Relaxed crystal structures

LiBa2AlS4 (P21/m), relaxed in r2SCAN+rVV10:
{"group": "P2_1/m", "cell": {"a": 7.207, "b": 6.94, "c": 8.211, "beta": 106.54}, "sites": [["Li", "2e", 0.2179, 0.25, 0.3054], ["Ba", "2e", 0.7409, 0.25, 0.4355], ["Ba", "2e", 0.7606, 0.25, 0.9406], ["Al", "2e", 0.2204, 0.25, 0.8027], ["S", "2e", 0.3912, 0.25, 0.0807], ["S", "2e", 0.3999, 0.25, 0.6156], ["S", "4f", 0.0129, 0.0027, 0.7464]]}

HgAl2S4 (I-4), relaxed in r2SCAN+rVV10:
{"group": "I-4", "cell": {"a": 5.539, "c": 10.183}, "sites": [["Hg", "2a", 0, 0, 0], ["Al", "2b", 0, 0, 0.5], ["Al", "2c", 0, 0.5, 0.25], ["S", "8g", 0.2697, 0.2765, 0.1367]]}

AgAlS2 (P-4m2), relaxed in r2SCAN+rVV10:
{"group": "P-4m2", "cell": {"a": 3.712, "c": 6.073}, "sites": [["Al", "1a", 0, 0, 0], ["Ag", "1c", 0.5, 0.5, 0.5], ["S", "2g", 0, 0.5, 0.2143]]}

AgAlS2 (R3m), relaxed in r2SCAN+rVV10:
{"group": "R3m", "cell": {"a": 3.5, "c": 20.608}, "sites": [["Al", "3a", 0, 0, 0], ["Ag", "3a", 0, 0, 0.1563], ["S", "3a", 0, 0, 0.2728], ["S", "3a", 0, 0, 0.734]]}

KAlS2 (R-3m), relaxed in r2SCAN:
{"group": "R-3m", "cell": {"a": 3.621, "c": 21.637}, "sites": [["K", "3a", 0, 0, 0], ["Al", "3b", 0, 0, 0.5], ["S", "6c", 0, 0, 0.2267]]}

NaAlSnS4 (I-4), relaxed in r2SCAN+rVV10:
{"group": "I-4", "cell": {"a": 6.283, "c": 8.908}, "sites": [["Na", "2a", 0, 0, 0], ["Sn", "2b", 0, 0, 0.5], ["Al", "2c", 0, 0.5, 0.25], ["S", "8g", 0.2543, 0.2936, 0.1465]]}
